Relaxed structures: P-6m2 ZrTe(10-10) on Fd-3m ZnAl2O4(110)

6 cells of ZrTe(10-10) on 2 of ZnAl2O4(110), with [0001] along [001]; the film is strained by +4.0% and +0.4% in the plane and −2.2% along its normal. The learned potential PET-MAD placed the film on the substrate, for up to three pairs of terminations. DFT then relaxed up to 6 Å on each side of the interface, with the rest of the substrate held and the rest of the film rigid, and the same atoms of each slab alone.

The interface (56 Al, 112 O, 24 Te, 28 Zn and 24 Zr atoms), relaxed in r2SCAN+rVV10:
244
Lattice="0 8.0611 0 -11.4001 0 0 0 0 46.08" pbc="T T F"
O -8.534 4.608 6.873
O -2.834 4.608 6.873
O -8.549 1.198 7.357
O -2.849 1.198 7.357
Al -8.547 3.015 7.405
Al -2.847 3.015 7.405
Zn -8.548 5.989 8.182
Zn -2.848 5.989 8.182
O -9.874 2.832 8.631
O -7.227 2.827 8.638
O -4.174 2.832 8.631
O -1.527 2.827 8.638
O -10.03 7.19 8.628
O -7.068 7.191 8.631
O -4.33 7.19 8.628
O -1.368 7.191 8.631
Al -9.834 0.882 8.699
Al -7.265 0.881 8.703
Al -4.134 0.882 8.699
Al -1.565 0.881 8.703
Zn -5.703 3.913 8.763
Zn -0.003 3.913 8.763
O -11.398 0.923 9.689
O -5.698 0.923 9.689
Al -11.399 7.003 9.831
Al -5.699 7.003 9.831
O -8.552 1.16 9.979
O -2.852 1.16 9.979
Al -8.552 3.041 10.098
Al -2.852 3.041 10.098
O -8.55 4.896 10.136
O -2.85 4.896 10.136
O -5.7 5.151 10.137
O 0 5.151 10.137
Zn -5.7 1.968 11.402
Zn 0 1.968 11.402
O -9.841 3.135 11.443
O -7.261 3.135 11.444
O -4.141 3.135 11.443
O -1.56 3.135 11.444
Al -9.962 5.068 11.411
Al -7.139 5.068 11.41
Al -4.261 5.068 11.411
Al -1.439 5.068 11.41
O -10.157 6.94 11.415
O -6.944 6.94 11.416
O -4.457 6.94 11.415
O -1.244 6.94 11.416
Zn -8.55 7.971 11.481
Zn -2.85 7.971 11.481
O -8.55 4.924 12.68
O -2.85 4.924 12.68
O -5.7 5.153 12.68
O 0 5.153 12.68
Al -8.55 3.023 12.842
Al -2.85 3.023 12.842
Al -5.7 7.053 12.842
Al 0 7.053 12.842
O -5.7 0.893 13.004
O 0 0.893 13.004
O -8.55 1.122 13.004
O -2.85 1.122 13.004
Al -9.975 1.008 14.267
Al -7.125 1.008 14.267
Al -4.275 1.008 14.267
Al -1.425 1.008 14.267
O -9.813 2.908 14.267
O -7.287 2.908 14.267
O -4.113 2.908 14.267
O -1.587 2.908 14.267
Zn -5.7 4.03 14.267
Zn 0 4.03 14.267
Zn -8.55 6.046 14.267
Zn -2.85 6.046 14.267
O -10.137 7.168 14.267
O -6.963 7.168 14.267
O -4.437 7.168 14.267
O -1.263 7.168 14.267
O -5.7 0.893 15.53
O 0 0.893 15.53
O -8.55 1.122 15.53
O -2.85 1.122 15.53
Al -8.55 3.023 15.692
Al -2.85 3.023 15.692
Al -5.7 7.053 15.692
Al 0 7.053 15.692
O -8.55 4.924 15.854
O -2.85 4.924 15.854
O -5.7 5.153 15.854
O 0 5.153 15.854
Zn -8.55 0 17.117
Zn -2.85 0 17.117
Zn -5.7 2.015 17.117
Zn 0 2.015 17.117
O -9.813 3.137 17.117
O -7.287 3.137 17.117
O -4.113 3.137 17.117
O -1.587 3.137 17.117
Al -9.975 5.038 17.117
Al -7.125 5.038 17.117
Al -4.275 5.038 17.117
Al -1.425 5.038 17.117
O -10.137 6.939 17.117
O -6.963 6.939 17.117
O -4.437 6.939 17.117
O -1.263 6.939 17.117
O -8.55 4.924 18.38
O -2.85 4.924 18.38
O -5.7 5.153 18.38
O 0 5.153 18.38
Al -8.55 3.023 18.542
Al -2.85 3.023 18.542
Al -5.7 7.053 18.542
Al 0 7.053 18.542
O -5.7 0.893 18.704
O 0 0.893 18.704
O -8.55 1.122 18.704
O -2.85 1.122 18.704
Al -9.975 1.008 19.967
Al -7.125 1.008 19.967
Al -4.275 1.008 19.967
Al -1.425 1.008 19.967
O -9.813 2.908 19.967
O -7.287 2.908 19.967
O -4.113 2.908 19.967
O -1.587 2.908 19.967
Zn -5.7 4.03 19.967
Zn 0 4.03 19.967
Zn -8.55 6.046 19.967
Zn -2.85 6.046 19.967
O -10.137 7.168 19.967
O -6.963 7.168 19.967
O -4.437 7.168 19.967
O -1.263 7.168 19.967
O -5.7 0.893 21.23
O 0 0.893 21.23
O -8.55 1.122 21.23
O -2.85 1.122 21.23
Al -8.55 3.023 21.392
Al -2.85 3.023 21.392
Al -5.7 7.053 21.392
Al 0 7.053 21.392
O -8.55 4.924 21.554
O -2.85 4.924 21.554
O -5.7 5.153 21.554
O 0 5.153 21.554
Zn -8.551 7.968 22.744
Zn -2.849 7.968 22.745
Zn -5.7 2.015 22.807
Zn 0 1.967 22.847
O -9.839 3.143 22.814
O -7.275 3.145 22.776
O -4.125 3.145 22.777
O -1.562 3.143 22.814
Al -9.965 5.063 22.825
Al -7.127 5.053 22.826
Al -4.273 5.053 22.826
Al -1.435 5.063 22.825
O -10.164 6.939 22.829
O -6.948 6.925 22.799
O -4.452 6.925 22.799
O -1.236 6.939 22.829
O -8.546 4.915 24.119
O -2.853 4.916 24.119
O -5.7 5.117 24.117
O 0 5.125 24.11
O -8.575 1.159 24.234
O -2.826 1.161 24.235
Al -8.528 3.047 24.162
Al -2.872 3.048 24.163
Al -5.699 6.984 24.333
O -5.699 0.907 24.444
Al 0 6.984 24.406
O 0 0.982 24.636
Zn 0 3.798 25.437
Al -7.223 0.888 25.454
Al -4.177 0.888 25.456
O -7.201 2.829 25.514
O -4.198 2.833 25.518
O -7.047 7.193 25.524
O -4.351 7.192 25.524
Al -9.795 0.869 25.562
Al -1.604 0.869 25.563
O -10.015 7.167 25.581
O -1.384 7.167 25.58
O -9.769 2.906 25.67
O -1.63 2.905 25.669
Zn -5.702 4.021 25.694
Zn -8.48 5.992 25.948
Zn -2.917 5.992 25.946
O -8.431 1.117 26.816
O -2.967 1.118 26.817
Al -8.394 2.974 26.896
Al -3.003 2.975 26.898
O -7.908 4.631 27.38
O -3.477 4.633 27.386
Te -5.692 2.608 28.746
Te -5.691 6.933 28.681
Te -9.611 6.857 28.906
Te -1.767 6.858 28.905
Te -9.677 2.737 29.166
Te -1.701 2.736 29.16
Zr -7.589 4.846 29.643
Zr -3.791 4.846 29.639
Zr -7.601 0.695 30.02
Zr -3.778 0.695 30.016
Zr -11.391 4.888 30.233
Zr -11.39 0.656 30.264
Te -7.558 2.806 32.091
Te -3.821 2.806 32.089
Te -7.571 6.734 32.096
Te -3.809 6.735 32.094
Te -11.39 2.77 32.307
Te -11.39 6.789 32.349
Zr -9.421 0.748 33.24
Zr -5.689 0.739 33.186
Zr -1.958 0.748 33.239
Zr -5.689 4.778 33.239
Zr -9.462 4.772 33.259
Zr -1.917 4.773 33.258
Te -9.492 2.76 35.383
Te -5.691 2.76 35.383
Te -1.891 2.76 35.383
Te -9.492 6.791 35.383
Te -5.691 6.791 35.383
Te -1.891 6.791 35.383
Zr -11.393 0.744 36.472
Zr -7.593 0.744 36.472
Zr -3.793 0.744 36.472
Zr -11.393 4.775 36.472
Zr -7.593 4.775 36.472
Zr -3.793 4.775 36.472
Te -7.606 2.762 38.681
Te -3.805 2.762 38.681
Te -0.005 2.762 38.681
Te -7.606 6.792 38.681
Te -3.805 6.792 38.681
Te -0.005 6.792 38.681
Zr -9.507 0.747 39.146
Zr -5.707 0.747 39.146
Zr -1.907 0.747 39.146
Zr -9.507 4.778 39.146
Zr -5.707 4.778 39.146
Zr -1.907 4.778 39.146

The strained slab of P-6m2 ZrTe(10-10) alone (24 Te and 24 Zr atoms), relaxed in r2SCAN+rVV10:
48
Lattice="0 8.0611 0 -11.4001 0 0 0 0 24" pbc="T T F"
Te -9.489 2.774 6.859
Te -5.688 2.774 6.859
Te -1.888 2.774 6.859
Te -9.489 6.805 6.859
Te -5.688 6.805 6.859
Te -1.888 6.805 6.859
Zr -11.388 0.759 8.067
Zr -7.588 0.759 8.067
Zr -3.788 0.759 8.067
Zr -11.388 4.79 8.067
Zr -7.588 4.79 8.067
Zr -3.788 4.79 8.067
Te -11.387 2.774 10.193
Te -7.587 2.774 10.193
Te -3.787 2.774 10.193
Te -11.387 6.805 10.193
Te -7.587 6.805 10.193
Te -3.787 6.805 10.193
Zr -9.487 0.759 11.242
Zr -5.687 0.759 11.242
Zr -1.887 0.759 11.242
Zr -9.487 4.789 11.242
Zr -5.687 4.789 11.242
Zr -1.887 4.789 11.242
Te -9.487 2.774 13.394
Te -5.687 2.774 13.394
Te -1.887 2.774 13.394
Te -9.487 6.804 13.394
Te -5.687 6.804 13.394
Te -1.887 6.804 13.394
Zr -11.389 0.758 14.483
Zr -7.589 0.758 14.483
Zr -3.789 0.758 14.483
Zr -11.389 4.789 14.483
Zr -7.589 4.789 14.483
Zr -3.789 4.789 14.483
Te -7.601 2.775 16.693
Te -3.801 2.775 16.693
Te -0.001 2.775 16.693
Te -7.601 6.806 16.693
Te -3.801 6.806 16.693
Te -0.001 6.806 16.693
Zr -9.503 0.761 17.157
Zr -5.703 0.761 17.157
Zr -1.903 0.761 17.157
Zr -9.503 4.791 17.157
Zr -5.703 4.791 17.157
Zr -1.903 4.791 17.157
